Relaxed crystal structures

Pb3BiRu4O14 (C2), relaxed in r2SCAN:
{"group": "C2", "cell": {"a": 12.637, "b": 7.303, "c": 7.341, "beta": 125.06}, "sites": [["Pb", "2a", 0, 0, 0], ["Pb", "4c", 0.243, 0.7545, 0.982], ["Bi", "2b", 0, 0.0383, 0.5], ["Ru", "2a", 0, 0.5071, 0], ["Ru", "2b", 0, 0.5102, 0.5], ["Ru", "4c", 0.2494, 0.7568, 0.501], ["O", "4c", 0.0714, 0.5085, 0.8208], ["O", "4c", 0.1222, 0.0141, 0.8657], ["O", "4c", 0.122, 0.3023, 0.5721], ["O", "4c", 0.125, 0.7074, 0.1747], ["O", "4c", 0.1262, 0.3138, 0.1814], ["O", "4c", 0.127, 0.6971, 0.571], ["O", "4c", 0.1769, 0.0074, 0.4283]]}

Pb3BiRu4O13 (Cm), relaxed in r2SCAN:
{"group": "Cm", "cell": {"a": 12.566, "b": 7.262, "c": 7.298, "beta": 125.2}, "sites": [["Pb", "2a", 0, 0, 0], ["Pb", "4b", 0.2484, 0.2441, 0.022], ["Bi", "2a", 0.0132, 0, 0.5149], ["Ru", "2a", 0.5012, 0, 0.0179], ["Ru", "2a", 0.5006, 0, 0.5163], ["Ru", "4b", 0.2508, 0.2522, 0.517], ["O", "2a", 0.1702, 0, 0.4456], ["O", "2a", 0.4298, 0, 0.1967], ["O", "2a", 0.5787, 0, 0.8432], ["O", "2a", 0.8194, 0, 0.5903], ["O", "2a", 0.8827, 0, 0.1541], ["O", "4b", 0.1197, 0.2948, 0.5781], ["O", "4b", 0.127, 0.3055, 0.1978], ["O", "4b", 0.3764, 0.2002, 0.8395], ["O", "4b", 0.3784, 0.2053, 0.4444]]}

AgHgRu2O7 (Imma), relaxed in r2SCAN:
{"group": "Imma", "cell": {"a": 7.207, "b": 7.146, "c": 10.163}, "sites": [["Hg", "4a", 0, 0, 0], ["Ag", "4c", 0.25, 0.25, 0.25], ["Ru", "4b", 0, 0, 0.5], ["Ru", "4d", 0.25, 0.25, 0.75], ["O", "4e", 0, 0.25, 0.1278], ["O", "4e", 0, 0.25, 0.8161], ["O", "4e", 0, 0.25, 0.437], ["O", "16j", 0.1924, 0.4451, 0.6262]]}

AgPbRu2O7 (Imma), relaxed in PBEsol:
{"group": "Imma", "cell": {"a": 7.137, "b": 7.22, "c": 10.092}, "sites": [["Pb", "4a", 0, 0, 0], ["Ag", "4c", 0.25, 0.25, 0.25], ["Ru", "4b", 0, 0, 0.5], ["Ru", "4d", 0.25, 0.25, 0.75], ["O", "4e", 0, 0.25, 0.1472], ["O", "4e", 0, 0.25, 0.8258], ["O", "4e", 0, 0.25, 0.4377], ["O", "16j", 0.1977, 0.4421, 0.6236]]}

Pb3CuRu4O14 (R-3m), relaxed in PBEsol:
{"group": "R-3m", "cell": {"a": 7.204, "c": 17.423}, "sites": [["Cu", "3a", 0, 0, 0], ["Pb", "9d", 0.5, 0, 0.5], ["Ru", "3b", 0, 0, 0.5], ["Ru", "9e", 0.5, 0, 0], ["O", "6c", 0, 0, 0.1046], ["O", "18h", 0.2003, 0.7997, 0.2245], ["O", "18h", 0.7937, 0.2063, 0.0233]]}

Pb3HgRu4O14 (R-3m), relaxed in PBEsol:
{"group": "R-3m", "cell": {"a": 7.285, "c": 17.569}, "sites": [["Hg", "3a", 0, 0, 0], ["Pb", "9d", 0.5, 0, 0.5], ["Ru", "3b", 0, 0, 0.5], ["Ru", "9e", 0.5, 0, 0], ["O", "6c", 0, 0, 0.1138], ["O", "18h", 0.2021, 0.7979, 0.2253], ["O", "18h", 0.7915, 0.2085, 0.0242]]}

Pb3HgRu4O14 (C2), relaxed in r2SCAN:
{"group": "C2", "cell": {"a": 12.567, "b": 7.279, "c": 7.421, "beta": 124.93}, "sites": [["Pb", "2a", 0, 0, 0], ["Pb", "4c", 0.2494, 0.7613, 0.522], ["Hg", "2b", 0, 0.5055, 0.5], ["Ru", "2a", 0, 0.506, 0], ["Ru", "2b", 0, 0.0105, 0.5], ["Ru", "4c", 0.2495, 0.2546, 0.9979], ["O", "4c", 0.0817, 0.5002, 0.3196], ["O", "4c", 0.0935, 0.0062, 0.3663], ["O", "4c", 0.1169, 0.6989, 0.0469], ["O", "4c", 0.1181, 0.1978, 0.6943], ["O", "4c", 0.1195, 0.301, 0.0611], ["O", "4c", 0.121, 0.8066, 0.6864], ["O", "4c", 0.2414, 0.0027, 0.0804]]}

Pb3HgRu4O14 (Pmna), relaxed in r2SCAN:
{"group": "Pmna", "cell": {"a": 7.355, "b": 7.245, "c": 10.324}, "sites": [["Hg", "2a", 0, 0, 0], ["Pb", "2d", 0, 0.5, 0], ["Pb", "4g", 0.25, 0.2329, 0.25], ["Ru", "2b", 0.5, 0, 0], ["Ru", "2c", 0.5, 0.5, 0], ["Ru", "4g", 0.25, 0.7441, 0.25], ["O", "4h", 0, 0.2241, 0.1158], ["O", "4h", 0, 0.2645, 0.8136], ["O", "4h", 0, 0.2496, 0.4279], ["O", "8i", 0.1967, 0.4493, 0.6238], ["O", "8i", 0.1874, 0.0568, 0.6289]]}
